Relaxed surfaces of Ni8SiGe7 (Pm)

Miller indices refer to the conventional cell with roughly a = 10.6 Å, b = 3.4 Å, c = 5.8 Å, beta = 90.0°. A slab's termination, or an adsorbate's site, needn't be the most stable one. Unless it was free, the lattice is the bulk crystal's, which may come from another functional.

A (001) slab (28 Ge, 32 Ni and 4 Si atoms), relaxed in RPBE with the first 32 atoms held:
64
Lattice="6.9898 0 0 0 10.8274 0 0 0 24.6903" pbc="T T F"
Ge 3.495 1.15 5.673
Ge 0.003 1.797 5.807
Ge 3.496 6.734 5.76
Ge 0.002 7.439 5.895
Ni 1.53 0.042 6.542
Ni 5.467 0.042 6.531
Ni 1.477 5.62 6.519
Ni 5.519 5.62 6.512
Ni 2.058 2.643 6.937
Ni 4.932 2.644 6.933
Ni 2.022 8.219 7.031
Ni 4.968 8.217 7.03
Ge 0.001 4.008 7.338
Ge 3.496 4.49 7.533
Si 0 9.535 7.502
Si 3.497 9.934 7.598
Ge 1.755 1.046 8.693
Ge 5.234 1.043 8.684
Ge 1.759 6.489 8.713
Ge 5.231 6.487 8.707
Ni 0 8.133 9.234
Ni 3.495 8.133 9.234
Ni 0 2.664 9.273
Ni 3.495 2.664 9.273
Ni 0 10.77 9.943
Ni 3.495 10.77 9.943
Ni 0 5.399 9.982
Ni 3.495 5.399 9.982
Ge 1.747 3.728 10.583
Ge 5.242 3.728 10.583
Ge 1.747 9.14 10.574
Ge 5.242 9.14 10.574
Ge 0.001 1.585 11.632
Ge 3.495 1.632 11.61
Ge 0.007 7.056 11.648
Ge 3.491 7.105 11.62
Ni 5.214 5.441 12.248
Ni 1.776 5.433 12.277
Ni 5.216 10.783 12.288
Ni 1.771 10.78 12.351
Ni 1.734 2.718 12.85
Ni 5.254 2.659 12.905
Ni 1.737 8.228 12.919
Ni 5.254 8.166 12.913
Ge 3.517 4.277 13.519
Ge 6.969 4.311 13.488
Si 3.531 9.706 13.507
Si 6.956 9.735 13.482
Ge 5.248 0.859 14.633
Ge 5.25 6.299 14.645
Ge 1.76 6.69 14.683
Ge 1.762 1.361 14.754
Ni 6.729 8.128 15.138
Ni 6.697 2.684 15.242
Ni 3.781 8.122 15.164
Ni 3.818 2.679 15.277
Ni 0.27 10.625 15.59
Ni 3.24 10.621 15.606
Ni 0.265 5.232 15.692
Ni 3.246 5.228 15.708
Ge 1.751 8.853 16.329
Ge 1.751 3.476 16.434
Ge 5.259 4.16 16.534
Ge 5.257 9.545 16.478

A (001) slab with H added as an adsorbate (28 Ge, 1 H, 32 Ni and 4 Si atoms), relaxed in RPBE with the first 32 atoms held:
65
Lattice="6.9898 0 0 0 10.8274 0 0 0 24.6903" pbc="T T F"
Ge 5.24 4.171 5.673
Ge 5.24 9.55 5.725
Ge 1.744 3.507 5.778
Ge 1.744 8.88 5.862
Ni 0.241 5.256 6.501
Ni 3.244 5.256 6.494
Ni 0.244 10.643 6.592
Ni 3.241 10.642 6.586
Ni 3.797 2.712 6.959
Ni 6.684 2.712 6.962
Ni 3.757 8.152 7.055
Ni 6.725 8.152 7.056
Ge 1.745 1.367 7.411
Ge 1.745 6.706 7.497
Ge 5.238 0.887 7.58
Ge 5.24 6.331 7.566
Ge 3.504 4.344 8.704
Ge 6.98 4.343 8.71
Si 3.511 9.765 8.706
Si 6.974 9.764 8.711
Ni 1.747 8.227 9.248
Ni 5.242 8.227 9.248
Ni 1.747 2.723 9.283
Ni 5.242 2.723 9.283
Ni 1.747 10.8 9.927
Ni 5.242 10.8 9.927
Ni 1.747 5.46 9.984
Ni 5.242 5.46 9.984
Ge 0 1.648 10.583
Ge 3.495 1.648 10.583
Ge 0 7.124 10.574
Ge 3.495 7.124 10.574
Ge 5.246 3.745 11.61
Ge 1.744 3.782 11.638
Ge 1.743 9.201 11.64
Ge 5.247 9.158 11.621
Ni 3.519 5.391 12.229
Ni 6.97 5.427 12.234
Ni 3.522 10.795 12.282
Ni 6.966 10.795 12.353
Ni 0.007 2.698 12.868
Ni 3.489 2.726 12.946
Ni 0.01 8.092 12.912
Ni 3.487 8.17 12.936
Ge 1.77 1.091 13.514
Ge 5.219 1.117 13.545
Ge 1.774 6.482 13.479
Ge 5.217 6.505 13.504
Si 3.493 9.947 14.602
Ge 3.492 4.488 14.703
Si 6.98 9.493 14.673
Ge 6.984 3.893 14.952
Ni 2.019 8.218 15.152
Ni 4.951 8.222 15.172
Ni 2.063 2.636 15.322
Ni 4.91 2.645 15.354
Ni 1.497 0.035 15.65
Ni 5.486 0.038 15.666
Ni 1.451 5.597 15.663
Ni 5.532 5.595 15.677
Ge 6.987 7.42 16.295
Ge 3.485 6.716 16.439
Ge 3.484 1.102 16.536
Ge 0.002 1.749 16.528
H 0.007 2.057 18.064

A (001) slab with H added as an adsorbate (28 Ge, 1 H, 32 Ni and 4 Si atoms), relaxed in RPBE with the first 32 atoms held:
65
Lattice="6.9898 0 0 0 10.8274 0 0 0 24.6903" pbc="T T F"
Ge 3.495 1.15 5.673
Ge 0.003 1.797 5.807
Ge 3.496 6.734 5.76
Ge 0.002 7.439 5.895
Ni 1.53 0.042 6.542
Ni 5.467 0.042 6.531
Ni 1.477 5.62 6.519
Ni 5.519 5.62 6.512
Ni 2.058 2.643 6.937
Ni 4.932 2.644 6.933
Ni 2.022 8.219 7.031
Ni 4.968 8.217 7.03
Ge 0.001 4.008 7.338
Ge 3.496 4.49 7.533
Si 0 9.535 7.502
Si 3.497 9.934 7.598
Ge 1.755 1.046 8.693
Ge 5.234 1.043 8.684
Ge 1.759 6.489 8.713
Ge 5.231 6.487 8.707
Ni 0 8.133 9.234
Ni 3.495 8.133 9.234
Ni 0 2.664 9.273
Ni 3.495 2.664 9.273
Ni 0 10.77 9.943
Ni 3.495 10.77 9.943
Ni 0 5.399 9.982
Ni 3.495 5.399 9.982
Ge 1.747 3.728 10.583
Ge 5.242 3.728 10.583
Ge 1.747 9.14 10.574
Ge 5.242 9.14 10.574
Ge 0 1.585 11.629
Ge 3.495 1.631 11.607
Ge 3.487 7.1 11.622
Ge 0.008 7.052 11.65
Ni 5.212 5.438 12.247
Ni 1.776 5.426 12.312
Ni 1.771 10.773 12.34
Ni 5.213 10.791 12.287
Ni 1.734 2.702 12.824
Ni 5.254 2.664 12.919
Ni 1.735 8.234 12.919
Ni 5.253 8.171 12.911
Ge 3.519 4.266 13.529
Ge 6.967 4.303 13.5
Si 3.529 9.714 13.503
Si 6.955 9.747 13.477
Ge 5.247 0.882 14.638
Ge 5.247 6.303 14.642
Ge 1.759 6.72 14.7
Ge 1.758 1.492 14.852
Ni 6.725 8.141 15.133
Ni 3.784 8.134 15.161
Ni 3.829 2.701 15.326
Ni 6.68 2.709 15.289
Ni 0.286 10.659 15.57
Ni 3.221 10.656 15.584
Ni 3.248 5.248 15.718
Ni 0.259 5.254 15.705
Ge 1.75 8.889 16.318
Ge 1.747 3.543 16.542
Ge 5.256 9.582 16.466
Ge 5.257 4.194 16.556
H 1.741 3.161 18.06

A (001) slab with S added as an adsorbate (28 Ge, 32 Ni, 1 S and 4 Si atoms), relaxed in RPBE with the first 32 atoms held:
65
Lattice="6.9898 0 0 0 10.8274 0 0 0 24.6903" pbc="T T F"
Ge 5.24 4.171 5.673
Ge 5.24 9.55 5.725
Ge 1.744 3.507 5.778
Ge 1.744 8.88 5.862
Ni 0.241 5.256 6.501
Ni 3.244 5.256 6.494
Ni 0.244 10.643 6.592
Ni 3.241 10.642 6.586
Ni 3.797 2.712 6.959
Ni 6.684 2.712 6.962
Ni 3.757 8.152 7.055
Ni 6.725 8.152 7.056
Ge 1.745 1.367 7.411
Ge 1.745 6.706 7.497
Ge 5.238 0.887 7.58
Ge 5.24 6.331 7.566
Ge 3.504 4.344 8.704
Ge 6.98 4.343 8.71
Si 3.511 9.765 8.706
Si 6.974 9.764 8.711
Ni 1.747 8.227 9.248
Ni 5.242 8.227 9.248
Ni 1.747 2.723 9.283
Ni 5.242 2.723 9.283
Ni 1.747 10.8 9.927
Ni 5.242 10.8 9.927
Ni 1.747 5.46 9.984
Ni 5.242 5.46 9.984
Ge 0 1.648 10.583
Ge 3.495 1.648 10.583
Ge 0 7.124 10.574
Ge 3.495 7.124 10.574
Ge 5.238 3.729 11.609
Ge 1.754 3.76 11.632
Ge 1.748 9.211 11.638
Ge 5.244 9.171 11.621
Ni 3.514 5.39 12.219
Ni 6.974 5.398 12.241
Ni 3.519 10.814 12.301
Ni 6.971 10.801 12.332
Ni 0.007 2.647 12.875
Ni 0.011 8.103 12.898
Ni 3.489 8.192 12.924
Ni 3.49 2.71 12.951
Ge 1.78 6.502 13.455
Ge 5.213 6.517 13.475
Ge 1.764 1.056 13.597
Ge 5.229 1.072 13.623
Ge 6.986 4.172 14.637
Si 6.983 9.617 14.56
Si 3.498 9.935 14.598
Ge 3.495 4.516 14.683
Ni 2.001 8.223 15.125
Ni 4.977 8.222 15.141
Ni 1.961 2.739 15.286
Ni 5.02 2.745 15.308
Ni 1.484 5.649 15.671
Ni 5.505 5.648 15.684
Ni 1.573 10.796 15.764
Ni 5.418 10.795 15.782
Ge -0.001 7.482 16.23
Ge 3.491 1.307 16.407
Ge 3.49 6.764 16.431
Ge 0.003 2.086 16.643
S 0.011 10.743 17.436

A (001) slab with S added as an adsorbate (28 Ge, 32 Ni, 1 S and 4 Si atoms), relaxed in RPBE with the first 32 atoms held:
65
Lattice="6.9898 0 0 0 10.8274 0 0 0 24.6903" pbc="T T F"
Ge 3.495 1.15 5.673
Ge 0.003 1.797 5.807
Ge 3.496 6.734 5.76
Ge 0.002 7.439 5.895
Ni 1.53 0.042 6.542
Ni 5.467 0.042 6.531
Ni 1.477 5.62 6.519
Ni 5.519 5.62 6.512
Ni 2.058 2.643 6.937
Ni 4.932 2.644 6.933
Ni 2.022 8.219 7.031
Ni 4.968 8.217 7.03
Ge 0.001 4.008 7.338
Ge 3.496 4.49 7.533
Si 0 9.535 7.502
Si 3.497 9.934 7.598
Ge 1.755 1.046 8.693
Ge 5.234 1.043 8.684
Ge 1.759 6.489 8.713
Ge 5.231 6.487 8.707
Ni 0 8.133 9.234
Ni 3.495 8.133 9.234
Ni 0 2.664 9.273
Ni 3.495 2.664 9.273
Ni 0 10.77 9.943
Ni 3.495 10.77 9.943
Ni 0 5.399 9.982
Ni 3.495 5.399 9.982
Ge 1.747 3.728 10.583
Ge 5.242 3.728 10.583
Ge 1.747 9.14 10.574
Ge 5.242 9.14 10.574
Ge 3.503 1.643 11.609
Ge 6.979 1.606 11.626
Ge 3.491 7.092 11.622
Ge 0.001 7.048 11.651
Ni 1.77 5.42 12.29
Ni 5.215 5.424 12.272
Ni 1.764 10.8 12.308
Ni 5.22 10.79 12.286
Ni 1.734 2.743 12.843
Ni 5.251 2.676 12.93
Ni 5.248 8.166 12.91
Ni 1.736 8.253 12.892
Si 3.521 9.735 13.497
Si 6.959 9.753 13.478
Ge 3.508 4.302 13.603
Ge 6.973 4.328 13.58
Ge 5.24 0.87 14.643
Ge 1.751 1.236 14.599
Ge 5.238 6.326 14.641
Ge 1.753 6.645 14.573
Ni 3.739 8.126 15.13
Ni 6.752 8.127 15.112
Ni 3.73 2.632 15.3
Ni 6.762 2.639 15.275
Ni 0.248 10.615 15.61
Ni 3.245 10.615 15.623
Ni 0.216 5.328 15.816
Ni 3.274 5.326 15.831
Ge 1.744 8.83 16.302
Ge 5.246 4.058 16.442
Ge 5.247 9.515 16.457
Ge 1.742 3.264 16.632
S 1.736 5.396 17.517

A (001) slab (28 Ge, 32 Ni and 4 Si atoms), relaxed in RPBE with the first 32 atoms held:
64
Lattice="6.9898 0 0 0 10.8274 0 0 0 24.6903" pbc="T T F"
Ge 5.24 4.171 5.673
Ge 5.24 9.55 5.725
Ge 1.744 3.507 5.778
Ge 1.744 8.88 5.862
Ni 0.241 5.256 6.501
Ni 3.244 5.256 6.494
Ni 0.244 10.643 6.592
Ni 3.241 10.642 6.586
Ni 3.797 2.712 6.959
Ni 6.684 2.712 6.962
Ni 3.757 8.152 7.055
Ni 6.725 8.152 7.056
Ge 1.745 1.367 7.411
Ge 1.745 6.706 7.497
Ge 5.238 0.887 7.58
Ge 5.24 6.331 7.566
Ge 3.504 4.344 8.704
Ge 6.98 4.343 8.71
Si 3.511 9.765 8.706
Si 6.974 9.764 8.711
Ni 1.747 8.227 9.248
Ni 5.242 8.227 9.248
Ni 1.747 2.723 9.283
Ni 5.242 2.723 9.283
Ni 1.747 10.8 9.927
Ni 5.242 10.8 9.927
Ni 1.747 5.46 9.984
Ni 5.242 5.46 9.984
Ge 0 1.648 10.583
Ge 3.495 1.648 10.583
Ge 0 7.124 10.574
Ge 3.495 7.124 10.574
Ge 5.249 3.747 11.616
Ge 1.742 3.782 11.64
Ge 1.747 9.195 11.632
Ge 5.246 9.159 11.619
Ni 3.518 5.401 12.232
Ni 6.972 5.423 12.257
Ni 3.516 10.795 12.281
Ni 6.974 10.793 12.303
Ni 0.007 2.685 12.904
Ni 3.489 2.73 12.925
Ni 0.012 8.106 12.913
Ni 3.488 8.182 12.939
Ge 1.766 1.081 13.508
Ge 5.225 1.1 13.527
Ge 1.778 6.505 13.485
Ge 5.215 6.527 13.504
Si 3.5 9.961 14.607
Ge 3.5 4.517 14.689
Si 0.003 9.539 14.653
Ge 0.004 4.025 14.859
Ni 2.031 8.238 15.165
Ni 4.958 8.242 15.179
Ni 2.062 2.664 15.275
Ni 4.931 2.67 15.29
Ni 1.518 0.056 15.646
Ni 5.488 0.058 15.653
Ni 1.474 5.646 15.681
Ni 5.528 5.647 15.688
Ge 0.005 7.474 16.305
Ge 0.008 1.816 16.402
Ge 3.498 1.15 16.528
Ge 3.497 6.752 16.454

A (011) slab (21 Ge, 24 Ni and 3 Si atoms), relaxed in RPBE with the first 16 atoms held:
48
Lattice="6.8291 0 0 0.001 10.8274 0 0 0 22.0196" pbc="T T F"
Ge 2.804 3.703 9.993
Ge 6.234 4.371 10.002
Ge 2.813 9.179 9.997
Ge 6.242 9.832 10.006
Ni 4.241 0.057 10.849
Ni 0.77 2.6 10.815
Ni 4.208 5.428 10.829
Ni 0.801 8.104 10.833
Ni 1.354 0.027 11.163
Ni 4.851 2.694 11.212
Ni 1.403 5.367 11.192
Ni 4.818 8.162 11.192
Si 6.199 1.015 12.015
Ge 2.805 1.687 12.027
Ge 6.216 6.44 12.025
Ge 2.798 7.099 12.023
Ge 4.394 3.628 7.035
Ge 0.991 4.411 7.059
Ge 4.404 9.126 7.065
Ge 1.004 9.912 7.056
Ni 5.815 0.021 7.946
Ni 5.766 5.367 7.942
Ni 2.362 8.158 7.941
Ni 2.329 2.653 7.969
Ni 6.484 2.722 8.192
Ni 3.039 5.318 8.176
Ni 6.456 8.216 8.183
Ni 2.991 10.799 8.206
Si 0.999 1.013 8.947
Ge 1.017 6.439 8.923
Ge 4.432 7.096 8.915
Ge 4.441 1.688 8.95
Ge 1.189 3.725 13.09
Ge 4.594 4.407 13.09
Ge 1.188 9.157 13.101
Ge 4.608 9.776 13.069
Ni 5.981 2.603 13.765
Ni 2.603 0.095 13.889
Ni 2.574 5.49 13.859
Ni 6 8.041 13.865
Ni 6.662 0.072 14.025
Ni 3.263 2.689 14.094
Ni 6.666 5.428 14.091
Ni 3.252 8.103 14.096
Si 4.635 0.98 14.674
Ge 1.202 1.776 15.023
Ge 4.623 6.376 15.014
Ge 1.21 7.157 15.001

A (011) slab (21 Ge, 24 Ni and 3 Si atoms), relaxed in RPBE with the first 24 atoms held:
48
Lattice="6.8291 0 0 0.001 10.8274 0 0 0 22.0196" pbc="T T F"
Ge 4.394 3.628 5.785
Ge 0.991 4.411 5.809
Ge 4.404 9.126 5.815
Ge 1.004 9.912 5.806
Ni 5.815 0.021 6.696
Ni 2.329 2.653 6.719
Ni 5.766 5.367 6.692
Ni 2.362 8.158 6.691
Ni 6.484 2.722 6.942
Ni 3.039 5.318 6.926
Ni 6.456 8.216 6.933
Ni 2.991 10.799 6.956
Si 0.999 1.013 7.697
Ge 4.441 1.688 7.7
Ge 1.017 6.439 7.673
Ge 4.432 7.096 7.665
Ge 2.804 3.703 8.743
Ge 2.813 9.179 8.747
Ge 6.234 4.371 8.752
Ge 6.242 9.832 8.756
Ni 4.241 0.057 9.599
Ni 0.77 2.6 9.565
Ni 4.208 5.428 9.579
Ni 0.801 8.104 9.583
Ni 4.807 8.161 9.848
Ni 1.335 0.004 9.871
Ni 4.823 2.717 9.927
Ni 1.39 5.354 9.881
Si 6.197 1.045 10.657
Ge 2.781 1.652 10.702
Ge 6.222 6.479 10.701
Ge 2.804 7.053 10.704
Ge 1.207 3.728 11.815
Ge 4.614 4.418 11.823
Ge 1.21 9.136 11.834
Ge 4.623 9.757 11.783
Ni 5.997 2.601 12.448
Ni 2.619 0.087 12.584
Ni 2.587 5.487 12.576
Ni 6.013 8.034 12.577
Ni 6.679 0.078 12.676
Ni 3.279 2.675 12.762
Ni 6.679 5.442 12.772
Ni 3.264 8.081 12.784
Si 4.657 0.976 13.347
Ge 1.217 1.766 13.712
Ge 4.64 6.375 13.737
Ge 1.225 7.146 13.722

A (011) slab with H added as an adsorbate (21 Ge, 1 H, 24 Ni and 3 Si atoms), relaxed in RPBE with the first 24 atoms held:
49
Lattice="6.8291 0 0 0.001 10.8274 0 0 0 22.0196" pbc="T T F"
Ge 4.394 3.628 5.785
Ge 0.991 4.411 5.809
Ge 4.404 9.126 5.815
Ge 1.004 9.912 5.806
Ni 5.815 0.021 6.696
Ni 2.329 2.653 6.719
Ni 5.766 5.367 6.692
Ni 2.362 8.158 6.691
Ni 6.484 2.722 6.942
Ni 3.039 5.318 6.926
Ni 6.456 8.216 6.933
Ni 2.991 10.799 6.956
Si 0.999 1.013 7.697
Ge 4.441 1.688 7.7
Ge 1.017 6.439 7.673
Ge 4.432 7.096 7.665
Ge 2.804 3.703 8.743
Ge 2.813 9.179 8.747
Ge 6.234 4.371 8.752
Ge 6.242 9.832 8.756
Ni 4.241 0.057 9.599
Ni 0.77 2.6 9.565
Ni 4.208 5.428 9.579
Ni 0.801 8.104 9.583
Ni 1.333 0.008 9.875
Ni 4.825 2.725 9.911
Ni 1.386 5.346 9.886
Ni 4.798 8.167 9.863
Si 6.194 1.056 10.645
Ge 2.786 1.662 10.695
Ge 6.215 6.481 10.7
Ge 2.802 7.049 10.702
Ge 1.196 3.707 11.828
Ge 4.623 4.384 11.831
Ge 1.217 9.127 11.827
Ge 4.632 9.807 11.827
Ni 2.612 0.093 12.539
Ni 5.994 2.562 12.492
Ni 6.69 0.077 12.631
Ni 2.591 5.471 12.557
Ni 6.011 8.044 12.565
Ni 3.274 2.657 12.768
Ni 6.682 5.44 12.764
Ni 3.275 8.088 12.768
Si 4.641 0.974 13.528
Ge 1.224 1.743 13.691
Ge 4.642 6.376 13.715
Ge 1.234 7.144 13.703
H 4.696 0.536 14.972

A (011) slab with H added as an adsorbate (21 Ge, 1 H, 24 Ni and 3 Si atoms), relaxed in RPBE with the first 24 atoms held:
49
Lattice="6.8291 0 0 0.001 10.8274 0 0 0 22.0196" pbc="T T F"
Ge 4.394 3.628 5.785
Ge 0.991 4.411 5.809
Ge 4.404 9.126 5.815
Ge 1.004 9.912 5.806
Ni 5.815 0.021 6.696
Ni 2.329 2.653 6.719
Ni 5.766 5.367 6.692
Ni 2.362 8.158 6.691
Ni 6.484 2.722 6.942
Ni 3.039 5.318 6.926
Ni 6.456 8.216 6.933
Ni 2.991 10.799 6.956
Si 0.999 1.013 7.697
Ge 4.441 1.688 7.7
Ge 1.017 6.439 7.673
Ge 4.432 7.096 7.665
Ge 2.804 3.703 8.743
Ge 2.813 9.179 8.747
Ge 6.234 4.371 8.752
Ge 6.242 9.832 8.756
Ni 4.241 0.057 9.599
Ni 0.77 2.6 9.565
Ni 4.208 5.428 9.579
Ni 0.801 8.104 9.583
Ni 1.329 0.009 9.869
Ni 4.816 2.728 9.935
Ni 1.395 5.348 9.875
Ni 4.808 8.161 9.852
Si 6.194 1.055 10.662
Ge 2.778 1.65 10.706
Ge 6.218 6.463 10.684
Ge 2.81 7.047 10.689
Ge 1.215 3.751 11.819
Ge 4.606 4.44 11.84
Ge 4.626 9.771 11.778
Ge 1.214 9.134 11.857
Ni 5.998 2.62 12.447
Ni 6.007 8.031 12.539
Ni 2.62 0.09 12.59
Ni 2.595 5.512 12.624
Ni 6.683 0.086 12.677
Ni 3.28 2.682 12.761
Ni 6.657 5.441 12.775
Ni 3.277 8.077 12.755
Si 4.662 0.989 13.343
Ge 1.217 1.779 13.71
Ge 1.192 7.127 13.72
Ge 4.649 6.394 13.751
H 1.189 7.611 15.206

A (011) slab with S added as an adsorbate (21 Ge, 24 Ni, 1 S and 3 Si atoms), relaxed in RPBE with the first 24 atoms held:
49
Lattice="6.8291 0 0 0.001 10.8274 0 0 0 22.0196" pbc="T T F"
Ge 4.394 3.628 5.785
Ge 0.991 4.411 5.809
Ge 4.404 9.126 5.815
Ge 1.004 9.912 5.806
Ni 5.815 0.021 6.696
Ni 2.329 2.653 6.719
Ni 5.766 5.367 6.692
Ni 2.362 8.158 6.691
Ni 6.484 2.722 6.942
Ni 3.039 5.318 6.926
Ni 6.456 8.216 6.933
Ni 2.991 10.799 6.956
Si 0.999 1.013 7.697
Ge 4.441 1.688 7.7
Ge 1.017 6.439 7.673
Ge 4.432 7.096 7.665
Ge 2.804 3.703 8.743
Ge 2.813 9.179 8.747
Ge 6.234 4.371 8.752
Ge 6.242 9.832 8.756
Ni 4.241 0.057 9.599
Ni 0.77 2.6 9.565
Ni 4.208 5.428 9.579
Ni 0.801 8.104 9.583
Ni 4.805 8.139 9.825
Ni 1.325 0.028 9.895
Ni 4.831 2.717 9.922
Ni 1.378 5.328 9.895
Si 6.199 1.084 10.735
Ge 6.223 6.478 10.698
Ge 2.791 7.039 10.698
Ge 2.802 1.662 10.762
Ge 4.6 9.739 11.73
Ge 1.157 3.694 11.844
Ge 4.574 4.395 11.769
Ge 1.187 9.129 11.82
Ni 2.621 0.039 12.588
Ni 5.935 2.612 12.608
Ni 2.556 5.468 12.562
Ni 5.987 8.029 12.561
Ni 6.592 0.009 12.713
Ni 6.649 5.432 12.757
Ni 3.248 8.07 12.766
Ni 3.21 2.695 12.876
Si 4.593 0.828 13.596
Ge 1.173 1.633 13.702
Ge 4.611 6.354 13.703
Ge 1.202 7.139 13.696
S 4.682 2.713 14.635

A (011) slab with S added as an adsorbate (21 Ge, 24 Ni, 1 S and 3 Si atoms), relaxed in RPBE with the first 24 atoms held:
49
Lattice="6.8291 0 0 0.001 10.8274 0 0 0 22.0196" pbc="T T F"
Ge 4.394 3.628 5.785
Ge 0.991 4.411 5.809
Ge 4.404 9.126 5.815
Ge 1.004 9.912 5.806
Ni 5.815 0.021 6.696
Ni 2.329 2.653 6.719
Ni 5.766 5.367 6.692
Ni 2.362 8.158 6.691
Ni 6.484 2.722 6.942
Ni 3.039 5.318 6.926
Ni 6.456 8.216 6.933
Ni 2.991 10.799 6.956
Si 0.999 1.013 7.697
Ge 4.441 1.688 7.7
Ge 1.017 6.439 7.673
Ge 4.432 7.096 7.665
Ge 2.804 3.703 8.743
Ge 2.813 9.179 8.747
Ge 6.234 4.371 8.752
Ge 6.242 9.832 8.756
Ni 4.241 0.057 9.599
Ni 0.77 2.6 9.565
Ni 4.208 5.428 9.579
Ni 0.801 8.104 9.583
Ni 1.351 0.013 9.847
Ni 4.828 2.703 9.897
Ni 1.396 5.356 9.869
Ni 4.797 8.172 9.856
Si 6.207 1.025 10.684
Ge 2.794 1.65 10.734
Ge 6.211 6.473 10.674
Ge 2.8 7.06 10.694
Ge 1.213 3.726 11.796
Ge 4.608 4.391 11.817
Ge 1.229 9.168 11.844
Ge 4.617 9.815 11.789
Ni 6 2.599 12.4
Ni 2.594 5.484 12.546
Ni 6.012 8.041 12.506
Ni 2.637 0.116 12.644
Ni 6.663 0.043 12.73
Ni 6.687 5.447 12.737
Ni 3.263 2.672 12.811
Ni 3.282 8.094 12.754
Si 4.662 1.036 13.532
Ge 1.137 1.783 13.722
Ge 4.653 6.384 13.69
Ge 1.235 7.152 13.667
S 5.786 0.104 15.029

A (011) slab with S added as an adsorbate (21 Ge, 24 Ni, 1 S and 3 Si atoms), relaxed in RPBE with the first 24 atoms held:
49
Lattice="6.8291 0 0 0.001 10.8274 0 0 0 22.0196" pbc="T T F"
Ge 4.394 3.628 5.785
Ge 0.991 4.411 5.809
Ge 4.404 9.126 5.815
Ge 1.004 9.912 5.806
Ni 5.815 0.021 6.696
Ni 2.329 2.653 6.719
Ni 5.766 5.367 6.692
Ni 2.362 8.158 6.691
Ni 6.484 2.722 6.942
Ni 3.039 5.318 6.926
Ni 6.456 8.216 6.933
Ni 2.991 10.799 6.956
Si 0.999 1.013 7.697
Ge 4.441 1.688 7.7
Ge 1.017 6.439 7.673
Ge 4.432 7.096 7.665
Ge 2.804 3.703 8.743
Ge 2.813 9.179 8.747
Ge 6.234 4.371 8.752
Ge 6.242 9.832 8.756
Ni 4.241 0.057 9.599
Ni 0.77 2.6 9.565
Ni 4.208 5.428 9.579
Ni 0.801 8.104 9.583
Ni 1.332 0.016 9.856
Ni 4.812 2.737 9.932
Ni 1.39 5.371 9.869
Ni 4.79 8.132 9.865
Si 6.186 1.061 10.656
Ge 2.786 1.65 10.697
Ge 6.238 6.486 10.79
Ge 2.817 6.996 10.809
Ge 1.18 3.755 11.745
Ge 4.583 4.444 11.836
Ge 1.19 9.157 11.777
Ge 4.61 9.745 11.787
Ni 5.982 2.621 12.446
Ni 2.599 0.101 12.562
Ni 6.666 0.089 12.662
Ni 6.031 8.081 12.652
Ni 3.254 2.689 12.751
Ni 2.569 5.436 12.782
Ni 3.198 8.142 12.832
Ni 6.618 5.404 12.896
Si 4.638 0.981 13.317
Ge 1.192 1.784 13.671
Ge 4.603 6.484 13.735
Ge 1.185 7.399 14.039
S 1.225 5.142 14.604
